Relaxed point defects in SrHg3Ti4O12 (Im-3)

Each is one defect in a periodic cell, named by the atoms that it adds and removes. Nearby atoms may have rearranged, and its site needn't be the most stable one. Unless it was free, the lattice is the bulk crystal's, which may come from another functional.

One O vacancy (Hg12O47Sr4Ti16, charge +2), loosely relaxed in r2SCAN:
79
Lattice="-7.7147 -7.7147 0 -7.7147 0 -7.7147 0 -7.7147 -7.7147" pbc="T T T"
O -10.094 -11.596 -13.85
O -13.413 -11.77 -13.645
Ti -9.678 -9.6 -13.517
Ti -13.223 -13.61 -13.416
O -9.397 -7.684 -13.4
O -11.69 -9.51 -13.246
O -6.355 -7.683 -13.23
O -11.468 -13.804 -13.001
O -9.514 -9.843 -11.665
O -9.247 -13.052 -11.613
Hg -7.721 -7.678 -11.558
Sr -11.543 -11.542 -11.536
Hg -7.705 -11.529 -11.536
O -13.837 -10.115 -11.535
Hg -11.604 -7.78 -11.53
O -5.895 -5.601 -11.478
O -11.613 -9.366 -10.04
O -9.212 -7.61 -9.992
O -11.446 -13.681 -9.854
Ti -9.581 -9.633 -9.688
O -6.015 -7.719 -9.743
Ti -9.6 -13.431 -9.605
Ti -13.497 -9.64 -9.637
Ti -5.786 -9.628 -9.621
Ti -5.735 -5.816 -9.634
Ti -9.603 -5.741 -9.577
O -9.867 -11.5 -9.521
O -7.743 -9.806 -9.375
O -7.749 -2.075 -9.378
O -13.058 -11.569 -9.302
O -7.567 -13.139 -9.157
O -7.6 -5.47 -9.235
O -9.989 -9.215 -7.823
O -2.292 -9.209 -7.828
Hg -11.567 -7.747 -7.775
Hg -3.862 -7.737 -7.753
O -9.794 -6.021 -7.762
Hg -7.697 -3.819 -7.751
Hg -7.69 -11.619 -7.669
Hg -11.581 -11.541 -7.735
Hg -3.861 -11.548 -7.713
O -13.394 -9.416 -7.683
O -5.677 -9.444 -7.673
Sr -7.7 -7.74 -7.717
O -1.921 -5.964 -7.677
O -13.117 -6.233 -7.596
O -5.399 -6.233 -7.581
O -7.868 -10.047 -6.226
O -7.843 -2.234 -6.201
O -7.689 -5.621 -6.12
O -2.48 -3.865 -6.092
O -5.575 -3.916 -5.912
Ti -5.813 -9.675 -5.803
Ti -9.713 -9.601 -5.805
Ti -9.544 -5.762 -5.792
Ti -5.851 -5.767 -5.752
Ti -2.184 -5.82 -5.78
Ti -5.825 -1.958 -5.807
O -9.392 -7.706 -5.675
O -3.997 -1.675 -5.522
O -6.255 -7.836 -5.441
O -3.909 -6.127 -5.296
O -1.444 -5.371 -4.078
O -9.521 -9.84 -3.954
Hg -7.687 -11.573 -3.916
Hg -7.715 -7.722 -3.843
O -5.976 -5.563 -3.777
Sr -3.881 -3.806 -3.834
O -6.131 -2.321 -3.826
Hg -3.763 -0.025 -3.775
O -9.202 -7.603 -2.266
O -3.886 -1.649 -2.321
O -3.755 -5.954 -2.249
O -6.018 -7.712 -2.056
Ti -1.888 -1.937 -1.986
Ti -5.699 -5.808 -1.935
O -2.138 -3.804 -1.855
O -5.318 -3.851 -1.601
Sr -7.724 -7.742 -0.05

One Hg vacancy (Hg11O48Sr4Ti16, charge -2), loosely relaxed in r2SCAN:
79
Lattice="-7.7147 -7.7147 0 -7.7147 0 -7.7147 0 -7.7147 -7.7147" pbc="T T T"
O -10.011 -11.574 -13.777
O -13.168 -11.562 -13.725
Ti -9.667 -9.629 -13.532
Ti -13.558 -13.461 -13.441
O -9.31 -7.705 -13.288
O -11.585 -13.747 -13.186
O -11.571 -9.378 -13.167
O -6.162 -7.709 -13.244
O -13.698 -13.212 -11.567
O -9.396 -13.177 -11.595
Sr -11.557 -11.571 -11.576
O -9.386 -9.986 -11.585
O -13.689 -9.936 -11.56
Hg -7.716 -7.785 -11.575
O -11.569 -13.77 -9.991
O -11.557 -9.396 -9.969
O -9.267 -7.721 -9.905
O -6.118 -7.717 -9.863
Ti -13.541 -9.671 -9.706
Ti -5.832 -5.757 -9.716
Ti -9.59 -5.75 -9.717
Ti -9.657 -13.506 -9.624
Ti -9.655 -9.643 -9.625
Ti -5.756 -9.629 -9.614
O -13.119 -11.576 -9.383
O -9.968 -11.587 -9.421
O -7.708 -13.263 -9.308
O -7.708 -9.905 -9.285
O -7.708 -5.553 -9.298
O -7.706 -2.188 -9.283
Hg -7.716 -11.574 -7.711
Hg -3.859 -11.568 -7.719
O -13.239 -9.305 -7.701
O -9.889 -9.318 -7.728
O -5.529 -9.301 -7.701
O -2.171 -9.318 -7.727
Hg -11.575 -7.715 -7.72
Sr -7.715 -7.715 -7.714
Hg -3.858 -7.715 -7.714
O -13.262 -6.118 -7.706
O -9.899 -6.132 -7.738
O -5.543 -6.116 -7.703
O -2.189 -6.132 -7.735
Hg -7.714 -3.858 -7.723
Hg -3.859 -3.856 -7.716
O -7.726 -13.247 -6.157
O -7.724 -9.88 -6.133
O -7.722 -5.527 -6.146
O -2.31 -3.857 -6.056
O -7.724 -2.172 -6.128
O -5.463 -3.848 -6.011
Ti -9.673 -5.799 -5.817
Ti -5.773 -5.784 -5.818
Ti -5.778 -1.923 -5.804
Ti -9.599 -9.671 -5.722
Ti -5.848 -9.677 -5.71
Ti -1.892 -5.755 -5.716
O -9.316 -7.718 -5.571
O -6.16 -7.713 -5.526
O -3.875 -6.038 -5.467
O -3.863 -1.663 -5.447
Hg -3.857 -7.713 -3.86
Hg -7.716 -7.637 -3.86
O -1.737 -5.502 -3.874
Hg -7.717 -3.858 -3.859
Sr -3.868 -3.865 -3.858
O -1.73 -2.228 -3.867
Hg -3.856 -0.002 -3.86
O -6.046 -5.448 -3.847
O -6.034 -2.258 -3.843
O -3.861 -6.057 -2.267
O -9.271 -7.727 -2.191
O -6.116 -7.729 -2.153
O -3.846 -1.686 -2.248
Ti -1.869 -1.967 -2.005
Ti -5.766 -5.798 -1.906
O -5.421 -3.861 -1.66
O -2.262 -3.87 -1.708
Sr -7.712 -7.717 -0.006

One Ti vacancy (Hg12O48Sr4Ti15, charge -4), loosely relaxed in r2SCAN:
79
Lattice="-7.7147 -7.7147 0 -7.7147 0 -7.7147 0 -7.7147 -7.7147" pbc="T T T"
Sr -15.284 -15.275 -15.285
O -10.046 -11.458 -13.81
Ti -9.655 -9.62 -13.511
O -9.387 -7.617 -13.374
O -6.253 -7.871 -13.066
Hg -4.142 -7.581 -11.708
Sr -11.641 -11.645 -11.639
O -9.516 -9.876 -11.592
Hg -7.722 -7.666 -11.562
O -13.813 -10.048 -11.462
O -5.928 -5.477 -11.398
O -11.462 -13.82 -10.059
O -9.196 -7.738 -9.969
O -11.592 -9.508 -9.88
O -6.015 -7.796 -9.809
Ti -9.618 -13.513 -9.657
Ti -9.671 -9.677 -9.672
Ti -5.792 -5.813 -9.664
Ti -9.592 -5.722 -9.656
Ti -13.508 -9.656 -9.615
Ti -5.718 -9.654 -9.586
O -9.882 -11.597 -9.512
O -7.62 -13.378 -9.386
O -7.667 -5.633 -9.347
O -7.746 -9.969 -9.194
O -5.353 -3.932 -9.237
O -7.756 -2.268 -9.212
O -13.064 -6.255 -7.87
O -2.259 -9.209 -7.753
O -2.131 -6.051 -7.829
O -9.801 -6.021 -7.794
Hg -7.658 -11.565 -7.724
O -5.636 -9.339 -7.671
O -9.969 -9.196 -7.74
Hg -11.564 -7.723 -7.668
Sr -7.721 -7.718 -7.723
Hg -3.85 -7.71 -7.705
O -5.461 -6.251 -7.657
Hg -7.707 -3.85 -7.713
Hg -3.866 -3.837 -7.694
O -13.381 -9.389 -7.618
Hg -11.71 -4.174 -7.572
O -7.873 -13.06 -6.253
O -7.653 -5.457 -6.258
O -2.412 -3.738 -6.123
O -7.798 -9.804 -6.02
O -7.828 -2.121 -6.049
O -5.481 -11.391 -5.934
O -5.545 -3.849 -5.901
Ti -5.807 -9.658 -5.783
Ti -9.661 -5.792 -5.809
Ti -5.77 -5.769 -5.777
Ti -1.936 -5.765 -5.834
Ti -5.834 -1.936 -5.759
Ti -9.652 -9.593 -5.718
O -9.346 -7.668 -5.629
O -3.851 -5.913 -5.551
O -6.256 -7.657 -5.46
O -11.395 -5.922 -5.489
O -3.929 -9.233 -5.363
O -3.926 -1.619 -5.363
Hg -7.581 -11.708 -4.15
Hg -3.833 -7.695 -3.864
O -9.226 -5.358 -3.931
O -1.635 -5.364 -3.927
Sr -3.867 -3.863 -3.865
O -1.739 -2.258 -3.865
Hg -7.71 -7.707 -3.846
O -5.909 -5.557 -3.848
Hg -7.694 -3.862 -3.84
O -6.131 -2.402 -3.738
O -3.742 -6.127 -2.404
O -9.211 -7.754 -2.263
O -3.864 -1.74 -2.251
O -6.048 -7.831 -2.121
Ti -5.766 -5.832 -1.938
Ti -1.936 -1.936 -1.929
O -2.254 -3.869 -1.73
O -5.37 -3.928 -1.631

One Ti vacancy (Hg12O48Sr4Ti15, charge -3, atomic moments summing to 0.9 μB), loosely relaxed in r2SCAN:
79
Lattice="-7.7147 -7.7147 0 -7.7147 0 -7.7147 0 -7.7147 -7.7147" pbc="T T T"
Sr -15.266 -15.279 -15.282
O -10.011 -11.49 -13.83
Ti -9.636 -9.64 -13.524
O -9.393 -7.641 -13.364
O -11.415 -13.648 -13.182
O -6.223 -7.854 -13.044
Sr -11.66 -11.641 -11.659
Hg -4.125 -7.586 -11.676
Hg -7.708 -11.576 -11.559
O -9.47 -9.916 -11.605
Hg -7.716 -7.64 -11.568
O -13.774 -9.99 -11.476
O -6.01 -5.417 -11.371
O -11.501 -13.793 -10.043
O -9.209 -7.753 -9.992
O -11.566 -9.497 -9.904
O -6.017 -7.785 -9.81
Ti -9.634 -13.517 -9.653
Ti -9.662 -9.686 -9.692
Ti -13.494 -9.644 -9.657
Ti -9.607 -5.742 -9.714
Ti -5.707 -9.643 -9.584
Ti -5.812 -5.801 -9.647
O -9.88 -11.605 -9.5
O -7.64 -13.374 -9.378
O -7.713 -5.648 -9.315
O -7.732 -9.964 -9.202
O -5.382 -3.892 -9.234
O -7.707 -2.227 -9.195
O -13.043 -6.236 -7.866
O -2.232 -9.24 -7.752
O -9.938 -6.201 -7.798
O -2.16 -6.086 -7.822
Hg -7.64 -11.572 -7.718
Hg -11.58 -11.537 -7.698
O -5.599 -9.311 -7.678
O -9.976 -9.205 -7.728
Hg -11.56 -7.724 -7.703
Sr -7.739 -7.721 -7.711
Hg -3.851 -7.71 -7.696
O -5.488 -6.215 -7.668
Hg -7.709 -3.848 -7.71
O -13.206 -9.239 -7.614
Hg -11.692 -4.167 -7.578
O -7.701 -5.478 -6.268
O -7.899 -13.073 -6.241
O -2.398 -3.756 -6.113
O -7.778 -2.094 -6.084
O -5.499 -11.384 -5.962
O -7.783 -9.791 -6.04
O -5.569 -3.828 -5.939
Ti -5.787 -9.648 -5.795
Ti -9.676 -5.82 -5.762
Ti -5.79 -5.763 -5.805
Ti -1.944 -5.784 -5.844
Ti -9.64 -9.613 -5.704
Ti -5.81 -1.91 -5.699
O -9.361 -7.692 -5.576
O -3.882 -5.911 -5.557
O -6.236 -7.644 -5.456
O -3.895 -9.258 -5.393
O -3.894 -1.644 -5.318
Hg -7.604 -11.677 -4.164
Hg -3.84 -7.709 -3.892
O -5.949 -5.502 -3.86
O -9.264 -5.386 -3.908
O -1.679 -5.404 -3.911
Sr -3.862 -3.865 -3.856
Hg -7.709 -7.713 -3.844
O -1.671 -2.322 -3.85
O -6.101 -2.387 -3.743
O -3.779 -6.125 -2.417
O -9.239 -7.765 -2.267
O -3.842 -1.751 -2.243
O -6.045 -7.796 -2.138
Ti -5.785 -5.824 -1.977
Ti -1.926 -1.938 -1.906
O -2.229 -3.901 -1.688
O -5.382 -3.923 -1.62

One interstitial O atom (Hg12O49Sr4Ti16, charge -2), loosely relaxed in r2SCAN:
81
Lattice="-7.7147 -7.7147 0 -7.7147 0 -7.7147 0 -7.7147 -7.7147" pbc="T T T"
O -10 -11.496 -13.886
O -13.229 -11.533 -13.663
Ti -13.744 -13.512 -13.52
Ti -9.683 -9.59 -13.482
O -9.811 -7.738 -13.353
O -11.578 -13.563 -13.267
O -5.621 -7.757 -13.193
O -7.713 -6.78 -13.221
O -11.672 -9.448 -13.057
Sr -11.584 -11.609 -11.6
O -9.407 -9.99 -11.619
O -13.701 -13.141 -11.536
O -13.778 -10.018 -11.468
Hg -7.698 -7.957 -11.479
Hg -7.71 -3.888 -11.549
O -11.506 -13.858 -10.03
O -11.559 -9.496 -9.958
O -9.314 -7.776 -9.919
O -6.02 -7.776 -9.869
Ti -9.617 -13.487 -9.673
Ti -9.644 -5.811 -9.691
Ti -5.805 -5.811 -9.66
Ti -13.467 -9.651 -9.621
Ti -9.715 -9.636 -9.629
Ti -5.692 -9.629 -9.61
O -7.677 -13.363 -9.477
O -9.907 -11.633 -9.507
O -7.69 -9.883 -9.381
O -7.685 -5.674 -9.397
O -13.053 -11.661 -9.301
O -7.68 -2.308 -9.17
Hg -7.718 -11.332 -7.916
O -9.869 -9.356 -7.754
O -2.208 -9.283 -7.786
O -9.942 -6.166 -7.807
O -2.018 -6.14 -7.79
O -13.178 -9.331 -7.672
O -5.573 -9.326 -7.678
Sr -7.726 -7.703 -7.677
Hg -3.827 -7.688 -7.653
O -5.529 -6.216 -7.72
O -13.405 -6.131 -7.675
Hg -11.593 -3.911 -7.683
Hg -7.732 -3.864 -7.662
Hg -3.853 -3.902 -7.682
Hg -11.61 -7.693 -7.63
O -7.749 -12.559 -6.323
O -7.749 -5.485 -6.249
O -2.349 -3.848 -6.122
O -7.74 -9.723 -5.985
O -5.579 -3.827 -5.981
O -7.725 -1.916 -6.033
Ti -9.654 -9.688 -5.766
Ti -5.824 -9.713 -5.753
Ti -9.753 -5.806 -5.813
Ti -5.727 -5.753 -5.8
Ti -1.713 -5.816 -5.817
Ti -5.79 -1.885 -5.746
O -9.462 -7.685 -5.634
O -3.898 -5.892 -5.562
O -6.177 -7.66 -5.437
O -3.79 -1.79 -5.329
O -9.376 -5.439 -3.953
Hg -11.551 -7.692 -3.913
Hg -7.72 -7.715 -3.912
Hg -3.892 -7.686 -3.926
O -1.727 -5.443 -3.912
Hg -7.714 -3.879 -3.933
Sr -3.85 -3.902 -3.891
O -1.652 -2.341 -3.859
O -5.998 -5.45 -3.841
O -6.044 -2.31 -3.803
O -9.193 -7.809 -2.306
O -3.85 -6.131 -2.332
O -3.819 -1.771 -2.243
O -6.037 -7.791 -2.096
Ti -5.813 -5.811 -1.948
Ti -1.934 -1.988 -1.936
O -2.194 -3.926 -1.741
O -5.35 -3.92 -1.616
Sr -7.724 -7.797 -0.11

One interstitial O atom (Hg12O49Sr4Ti16, charge -1, atomic moments summing to 0.9 μB), loosely relaxed in r2SCAN:
81
Lattice="-7.7147 -7.7147 0 -7.7147 0 -7.7147 0 -7.7147 -7.7147" pbc="T T T"
O -10.027 -11.536 -13.894
O -13.193 -11.541 -13.64
Ti -13.647 -13.464 -13.524
Ti -9.678 -9.596 -13.474
O -7.729 -6.589 -13.52
O -11.615 -13.644 -13.267
O -9.737 -7.752 -13.265
O -11.657 -9.435 -13.074
O -5.833 -7.771 -12.942
Sr -11.579 -11.603 -11.596
O -9.404 -10.055 -11.634
Hg -7.674 -7.84 -11.568
O -13.737 -13.124 -11.508
O -13.743 -9.985 -11.461
Hg -7.711 -3.855 -11.482
O -11.515 -13.846 -10.021
O -9.228 -7.799 -10.018
O -11.529 -9.493 -9.934
O -5.998 -7.78 -9.832
Ti -9.62 -13.485 -9.68
Ti -9.629 -5.809 -9.708
Ti -5.801 -5.817 -9.656
Ti -9.666 -9.654 -9.645
Ti -13.449 -9.649 -9.641
Ti -5.717 -9.633 -9.636
O -7.679 -13.353 -9.469
O -9.887 -11.643 -9.518
O -9.874 -3.942 -9.471
O -7.665 -9.945 -9.374
O -7.685 -5.684 -9.372
O -13.055 -11.643 -9.284
O -7.662 -2.307 -9.185
Hg -7.708 -11.416 -7.886
O -9.804 -9.374 -7.778
O -2.204 -9.281 -7.781
O -9.958 -6.226 -7.826
O -2.034 -6.13 -7.778
O -5.568 -9.343 -7.662
Hg -11.592 -7.714 -7.681
Sr -7.72 -7.729 -7.7
Hg -3.834 -7.708 -7.689
O -5.521 -6.206 -7.699
Hg -11.574 -3.886 -7.706
Hg -7.737 -3.864 -7.67
Hg -3.872 -3.871 -7.705
O -13.174 -9.25 -7.626
O -13.431 -6.104 -7.641
O -7.757 -5.5 -6.252
O -7.799 -12.429 -6.101
O -2.429 -3.838 -6.131
O -7.731 -9.752 -5.996
O -5.6 -3.824 -5.968
O -7.728 -1.934 -6.046
Ti -9.652 -9.662 -5.784
Ti -5.811 -9.694 -5.777
Ti -9.745 -5.821 -5.822
Ti -5.754 -5.762 -5.807
Ti -1.863 -5.79 -5.824
Ti -5.809 -1.914 -5.736
O -9.434 -7.698 -5.646
O -3.894 -5.919 -5.554
O -6.185 -7.662 -5.443
O -3.808 -1.716 -5.374
O -9.404 -5.475 -3.967
Hg -11.559 -7.705 -3.885
Hg -7.716 -7.724 -3.905
Hg -3.88 -7.708 -3.903
O -1.727 -5.473 -3.925
Hg -7.717 -3.892 -3.917
Sr -3.862 -3.891 -3.894
O -1.671 -2.345 -3.877
O -6.01 -5.45 -3.838
O -6.005 -2.352 -3.781
O -9.199 -7.816 -2.312
O -3.844 -6.136 -2.331
O -3.809 -1.793 -2.235
O -6.018 -7.779 -2.088
Ti -5.797 -5.808 -1.96
Ti -1.942 -1.982 -1.944
O -5.332 -3.937 -1.594
Sr -7.729 -7.808 -0.167

One interstitial Sr atom (Hg12O48Sr5Ti16, charge +2), loosely relaxed in r2SCAN:
81
Lattice="-7.7147 -7.7147 0 -7.7147 0 -7.7147 0 -7.7147 -7.7147" pbc="T T T"
Hg -11.573 -11.566 -15.41
Sr -7.402 -7.446 -14.246
O -10.051 -11.436 -13.836
O -13.112 -11.453 -13.598
Ti -9.662 -9.574 -13.429
Ti -13.299 -13.229 -13.326
O -9.491 -7.608 -13.22
O -11.495 -13.563 -13.124
O -5.891 -7.708 -12.666
O -9.295 -13.003 -11.665
Hg -7.715 -11.564 -11.552
O -9.519 -9.851 -11.551
Hg -11.572 -7.709 -11.555
Hg -3.857 -7.709 -11.556
O -13.599 -13.077 -11.451
Sr -11.492 -11.472 -11.525
O -13.725 -10.013 -11.481
Hg -7.714 -3.848 -11.546
Hg -7.603 -7.773 -11.322
O -11.49 -6.189 -10.016
O -11.503 -13.665 -9.931
O -9.207 -7.745 -9.919
O -11.559 -9.517 -9.819
Ti -9.686 -13.366 -9.676
O -5.932 -7.789 -9.697
Ti -9.608 -5.839 -9.674
Ti -13.39 -9.695 -9.614
Ti -9.625 -9.638 -9.615
Ti -5.763 -5.807 -9.574
O -7.618 -13.381 -9.474
Ti -5.788 -9.686 -9.515
O -7.782 -2.475 -9.458
O -9.843 -11.552 -9.444
O -7.645 -5.638 -9.379
O -7.73 -9.968 -9.167
O -5.387 -3.898 -9.18
O -2.211 -9.221 -7.861
O -1.878 -6.15 -7.806
O -9.839 -5.996 -7.788
Hg -7.688 -11.62 -7.683
O -9.981 -9.188 -7.749
Hg -11.622 -7.704 -7.672
Sr -7.713 -7.704 -7.695
Hg -3.807 -7.708 -7.711
Hg -3.856 -3.852 -7.695
Hg -7.742 -3.795 -7.714
O -5.589 -9.414 -7.611
O -13.552 -9.265 -7.597
O -5.449 -6.224 -7.649
O -13.217 -6.193 -7.544
O -10.038 -11.513 -6.215
O -7.698 -5.445 -6.229
O -7.783 -9.773 -6.021
O -5.585 -3.861 -5.952
O -7.644 -12.943 -5.94
Ti -9.637 -5.725 -5.868
O -7.809 -2.031 -5.925
Ti -9.665 -9.61 -5.815
Ti -5.804 -5.777 -5.775
Ti -2.033 -5.715 -5.767
Ti -5.823 -9.578 -5.708
O -9.5 -7.621 -5.702
Ti -5.746 -2.053 -5.711
O -3.867 -5.895 -5.575
O -6.221 -7.67 -5.478
O -3.93 -1.745 -5.469
O -3.938 -9.223 -5.382
Hg -7.828 -7.639 -4.075
O -1.702 -5.397 -3.918
Sr -3.934 -3.938 -3.866
O -1.826 -2.331 -3.948
O -5.907 -5.559 -3.848
O -6.135 -2.409 -3.734
O -9.54 -7.696 -2.736
O -3.935 -1.848 -2.274
O -5.936 -7.802 -2.18
Ti -2.133 -2.185 -2.063
Ti -5.764 -5.843 -1.959
O -2.321 -3.96 -1.798
O -5.377 -3.975 -1.56
Sr -8.031 -7.972 -1.167

One interstitial Hg atom (Hg13O48Sr4Ti16, charge +2), relaxed in r2SCAN:
81
Lattice="-7.7147 -7.7147 0 -7.7147 0 -7.7147 0 -7.7147 -7.7147" pbc="T T T"
O -13.066 -11.676 -13.879
O -9.874 -11.635 -13.657
Ti -13.445 -13.56 -13.613
Ti -9.627 -9.691 -13.503
O -11.517 -9.478 -13.333
O -6.021 -7.823 -13.34
O -9.21 -7.776 -13.194
O -13.455 -10.015 -11.683
O -13.411 -13.253 -11.613
Sr -11.531 -11.604 -11.579
O -9.467 -9.932 -11.568
Hg -7.712 -8.041 -11.583
Hg -11.572 -7.738 -11.579
O -9.304 -13.124 -11.487
Hg -7.69 -5.231 -11.454
O -3.955 -9.296 -10.057
O -11.607 -9.281 -10.012
O -6.211 -7.674 -9.971
O -11.539 -13.671 -9.842
O -9.392 -7.66 -9.804
Ti -5.811 -9.683 -9.68
Ti -9.63 -9.65 -9.671
Ti -9.643 -13.537 -9.605
Ti -13.462 -9.667 -9.619
O -13.284 -11.564 -9.476
Ti -9.774 -5.862 -9.5
Ti -5.68 -5.825 -9.545
O -7.772 -9.804 -9.421
O -10.058 -11.505 -9.314
O -7.807 -2.063 -9.331
O -7.71 -13.202 -9.21
O -7.726 -5.539 -9.081
O -13.295 -9.387 -7.794
O -5.544 -9.368 -7.834
Hg -7.719 -11.597 -7.724
O -9.959 -9.257 -7.722
O -2.221 -9.25 -7.701
Hg -11.591 -7.751 -7.738
Sr -7.715 -7.742 -7.719
Hg -3.836 -7.734 -7.71
O -13.209 -6.239 -7.747
O -5.465 -6.225 -7.722
O -2.134 -6.095 -7.652
Hg -11.573 -3.882 -7.72
Hg -7.713 -3.879 -7.72
Hg -3.856 -3.884 -7.722
Sr -7.715 -0.029 -7.729
O -9.882 -6.116 -7.608
O -7.697 -9.938 -6.356
O -7.718 -2.279 -6.239
O -7.62 -13.417 -6.132
O -5.369 -3.975 -6.133
O -7.657 -5.681 -6.022
O -2.143 -3.916 -5.971
Ti -9.748 -9.654 -5.894
Ti -5.664 -9.619 -5.94
Ti -9.618 -5.796 -5.761
Ti -5.801 -5.831 -5.773
Ti -1.97 -5.816 -5.831
Ti -5.787 -1.947 -5.846
O -6.029 -7.82 -5.641
O -3.888 -1.81 -5.604
O -9.216 -7.807 -5.466
O -11.475 -6.19 -5.393
O -3.821 -6.199 -5.434
Hg -7.742 -10.326 -3.994
O -6.127 -2.358 -3.959
Hg -7.719 -7.483 -3.864
O -5.956 -5.547 -3.878
Hg -7.716 -3.885 -3.867
Sr -3.896 -3.876 -3.867
Hg -3.862 -0.025 -3.864
O -1.98 -5.471 -3.761
O -2.015 -2.236 -3.833
O -6.222 -7.705 -2.262
O -9.414 -7.66 -2.106
O -3.913 -6.004 -2.109
Ti -5.808 -5.789 -1.945
O -5.555 -3.847 -1.789
Ti -1.981 -1.92 -1.842
O -2.363 -3.807 -1.566

One interstitial Hg atom (Hg13O48Sr4Ti16, charge +3, atomic moments summing to 0.9 μB), loosely relaxed in r2SCAN:
81
Lattice="-7.7147 -7.7147 0 -7.7147 0 -7.7147 0 -7.7147 -7.7147" pbc="T T T"
Sr -7.717 -7.732 -15.412
O -13.046 -11.663 -13.872
O -9.876 -11.624 -13.665
Ti -13.337 -13.555 -13.613
Ti -9.624 -9.674 -13.507
O -11.52 -9.448 -13.3
O -6.037 -7.79 -13.327
O -9.234 -7.75 -13.198
O -13.472 -10.028 -11.663
O -13.405 -13.248 -11.609
Sr -11.521 -11.581 -11.574
O -9.449 -9.946 -11.565
Hg -7.717 -8.126 -11.579
Hg -11.585 -7.757 -11.58
O -9.297 -13.15 -11.512
Hg -7.692 -5.365 -11.497
O -11.597 -9.313 -9.994
O -3.935 -9.315 -10.023
O -6.189 -7.687 -9.962
O -11.523 -13.7 -9.873
O -9.396 -7.676 -9.827
Ti -9.634 -9.669 -9.652
Ti -5.804 -9.68 -9.666
Ti -9.618 -13.545 -9.625
Ti -13.454 -9.663 -9.606
Ti -5.636 -5.834 -9.557
Ti -9.809 -5.881 -9.516
O -13.254 -11.575 -9.437
O -7.761 -9.822 -9.392
O -10.034 -11.53 -9.338
O -7.793 -2.096 -9.296
O -7.717 -13.201 -9.189
O -7.746 -5.5 -9.236
O -13.279 -9.363 -7.779
O -5.539 -9.359 -7.81
Hg -11.57 -11.577 -7.725
Hg -7.714 -11.596 -7.715
O -9.948 -9.27 -7.72
O -2.217 -9.261 -7.697
Hg -11.589 -7.751 -7.747
Sr -7.718 -7.743 -7.739
Hg -3.846 -7.735 -7.715
O -13.24 -6.216 -7.743
O -5.493 -6.204 -7.73
O -2.137 -6.112 -7.663
Hg -7.709 -3.873 -7.734
O -9.876 -6.129 -7.637
O -7.696 -9.943 -6.319
O -7.715 -2.245 -6.205
O -7.667 -5.624 -6.111
O -5.394 -3.945 -6.112
O -7.635 -13.294 -6.029
O -2.198 -3.907 -5.991
Ti -9.74 -9.648 -5.889
Ti -5.675 -9.606 -5.917
Ti -9.586 -5.778 -5.773
Ti -5.806 -5.798 -5.784
Ti -2.037 -5.821 -5.843
Ti -5.789 -1.925 -5.834
O -6.054 -7.8 -5.632
O -3.883 -1.766 -5.582
O -9.216 -7.785 -5.474
O -11.472 -6.166 -5.413
O -3.861 -6.168 -5.442
Hg -7.735 -10.43 -3.954
Hg -7.712 -7.535 -3.872
O -6.018 -5.541 -3.886
Hg -7.713 -3.873 -3.868
Sr -3.913 -3.863 -3.864
O -6.101 -2.338 -3.937
Hg -3.84 -0.042 -3.863
O -1.99 -5.477 -3.782
O -1.996 -2.249 -3.833
O -6.22 -7.718 -2.252
O -9.384 -7.675 -2.114
O -3.937 -6.031 -2.148
Ti -5.828 -5.785 -1.962
O -5.557 -3.857 -1.783
Ti -1.989 -1.931 -1.831
O -2.362 -3.824 -1.575
Hg -3.856 -3.858 -0.016

One interstitial Ti atom (Hg12O48Sr4Ti17, charge +4), loosely relaxed in r2SCAN:
81
Lattice="-7.7147 -7.7147 0 -7.7147 0 -7.7147 0 -7.7147 -7.7147" pbc="T T T"
O -13.125 -11.539 -13.754
O -10.003 -11.467 -13.817
Ti -13.181 -13.409 -13.714
Ti -9.635 -9.653 -13.509
O -11.467 -13.638 -13.227
O -6.33 -7.553 -13.198
O -9.137 -7.463 -13.183
Ti -7.687 -6.315 -12.415
O -13.818 -13.24 -11.682
Sr -11.582 -11.568 -11.575
O -9.557 -9.935 -11.575
Hg -3.927 -7.751 -11.576
Hg -11.5 -7.738 -11.574
O -13.762 -10.011 -11.543
Hg -7.709 -8.566 -11.238
O -11.523 -13.84 -10.155
O -11.621 -9.529 -9.868
O -9.337 -7.768 -9.894
O -6.024 -7.84 -9.877
Ti -9.619 -13.528 -9.765
Ti -5.802 -5.863 -9.652
Ti -9.748 -9.74 -9.573
Ti -13.486 -9.639 -9.609
Ti -9.627 -5.827 -9.636
O -9.958 -11.639 -9.465
Ti -5.692 -9.755 -9.507
O -7.661 -5.706 -9.48
O -7.642 -13.333 -9.394
O -5.454 -3.973 -9.4
O -7.765 -9.983 -9.244
O -7.749 -2.243 -9.244
Hg -11.647 -11.548 -7.784
Hg -7.712 -11.537 -7.764
Hg -11.543 -7.762 -7.766
Sr -7.72 -7.764 -7.756
Hg -3.889 -7.745 -7.759
O -13.102 -6.222 -7.781
O -5.491 -6.234 -7.759
O -2.124 -6.078 -7.833
O -9.836 -6.028 -7.791
Hg -7.707 -3.849 -7.78
O -13.353 -9.375 -7.669
O -5.636 -9.404 -7.657
O -9.982 -9.275 -7.706
O -2.213 -9.165 -7.705
O -7.684 -5.438 -6.295
O -7.653 -13.105 -6.249
O -2.386 -3.785 -6.12
O -7.794 -9.854 -6.03
Ti -2.194 -5.677 -6.047
O -5.503 -3.838 -6.011
O -7.776 -2.078 -6.005
Ti -9.565 -5.785 -5.854
Ti -9.627 -9.583 -5.758
Ti -5.834 -5.794 -5.824
Ti -5.807 -1.981 -5.818
Ti -5.799 -9.604 -5.745
O -9.334 -7.633 -5.646
O -3.903 -5.989 -5.583
O -6.24 -7.694 -5.543
O -3.914 -9.237 -5.413
O -3.973 -1.541 -5.386
O -9.281 -5.388 -3.953
O -1.476 -5.349 -4.01
Hg -7.715 -7.734 -3.867
O -5.954 -5.556 -3.912
Hg -7.695 -3.922 -3.858
Sr -3.861 -3.853 -3.868
O -1.832 -2.15 -3.875
O -6.076 -2.438 -3.804
Hg -7.752 -11.35 -3.727
O -3.771 -6.111 -2.434
O -9.237 -7.739 -2.247
O -6.057 -7.792 -2.141
O -3.861 -1.805 -2.132
Ti -5.798 -5.843 -2.038
Ti -1.955 -1.928 -1.919
O -2.176 -3.887 -1.795
O -5.379 -3.967 -1.641
Hg -3.768 -3.836 -0.068
Sr -7.711 -7.716 -0.035
